Relaxed crystal structures

Mn2O3(OH) (C2/m), relaxed in r2SCAN+U:
{"group": "C2/m", "cell": {"a": 9.506, "b": 6.255, "c": 5.628, "beta": 120.57}, "sites": [["Mn", "2a", 0, 0, 0], ["Mn", "2c", 0, 0, 0.5], ["Mn", "4e", 0.25, 0.25, 0], ["O", "4i", 0.2328, 0, 0.1868], ["O", "4i", 0.2334, 0, 0.7003], ["O", "8j", 0.0164, 0.203, 0.7648], ["H", "4i", 0.2835, 0, 0.5862]]}

MnO(OH) (C2/c), relaxed in r2SCAN+U:
{"group": "C2/c", "cell": {"a": 8.839, "b": 8.458, "c": 5.817, "beta": 132.91}, "sites": [["Mn", "4a", 0, 0, 0], ["Mn", "4c", 0.25, 0.25, 0], ["O", "8f", 0.9601, 0.2637, 0.4778], ["O", "8f", 0.1967, 0.028, 0.9482], ["H", "8f", 0.9327, 0.3487, 0.3425]]}
